Relaxed surfaces of Pt3Ni3FeCo2 (Pmmm)

Miller indices refer to the conventional cell with roughly a = 3.6 Å, b = 3.7 Å, c = 33.5 Å. A slab's termination, or an adsorbate's site, needn't be the most stable one. Unless it was free, the lattice is the bulk crystal's, which may come from another functional.

A (001) slab (8 Co, 4 Fe, 12 Ni and 12 Pt atoms, net moment 44.2 μB), relaxed in r2SCAN with the first 24 atoms held:
36
Lattice="3.6292 0 0 0 3.7588 0 0 0 45.4363" pbc="T T F"
Co 1.815 0 12.497
Ni 0 1.879 12.502
Co 0 0 14.291
Pt 1.815 1.879 14.279
Co 1.815 0 16.04
Ni 0 1.879 16.053
Ni 0 0 17.827
Pt 1.815 1.879 17.827
Co 1.815 0 19.614
Ni 0 1.879 19.601
Co 0 0 21.362
Pt 1.815 1.879 21.374
Co 1.815 0 23.157
Ni 0 1.879 23.151
Co 0 0 24.875
Pt 1.815 1.879 24.944
Ni 1.815 0 26.738
Ni 0 1.879 26.735
Fe 0 0 28.507
Pt 1.815 1.879 28.544
Pt 1.815 0 30.495
Ni 0 1.879 30.5
Fe 0 0 32.445
Pt 1.815 1.879 32.455
Fe 0 0 7.164
Pt 1.815 1.879 7.155
Ni 1.815 0 8.92
Ni 0 1.879 8.921
Pt 1.815 1.879 10.714
Co 0 0 10.773
Pt 1.815 0 34.404
Ni 0 1.879 34.397
Pt 1.815 1.879 36.336
Fe 0 0 36.445
Ni 0 1.879 38.186
Pt 1.815 0 38.271

A (001) slab (8 Co, 4 Fe, 12 Ni and 12 Pt atoms, net moment 44.2 μB), relaxed in r2SCAN with the first 24 atoms held:
36
Lattice="3.6292 0 0 0 3.7588 0 0 0 45.4321" pbc="T T F"
Fe 0 0 13.014
Pt 1.815 1.879 12.977
Ni 1.815 0 14.783
Ni 0 1.879 14.785
Co 0 0 16.645
Pt 1.815 1.879 16.577
Co 1.815 0 18.364
Ni 0 1.879 18.37
Pt 1.815 1.879 20.147
Co 0 0 20.158
Co 1.815 0 21.907
Ni 0 1.879 21.92
Ni 0 0 23.694
Pt 1.815 1.879 23.694
Co 1.815 0 25.481
Ni 0 1.879 25.468
Co 0 0 27.23
Pt 1.815 1.879 27.241
Co 1.815 0 29.024
Ni 0 1.879 29.018
Co 0 0 30.742
Pt 1.815 1.879 30.811
Ni 1.815 0 32.605
Ni 0 1.879 32.603
Pt 1.815 0 7.164
Ni 0 1.879 7.247
Fe 0 0 9
Pt 1.815 1.879 9.094
Pt 1.815 0 11.03
Ni 0 1.879 11.034
Fe 0 0 34.386
Pt 1.815 1.879 34.405
Pt 1.815 0 36.358
Ni 0 1.879 36.368
Fe 0 0 38.322
Pt 1.815 1.879 38.276
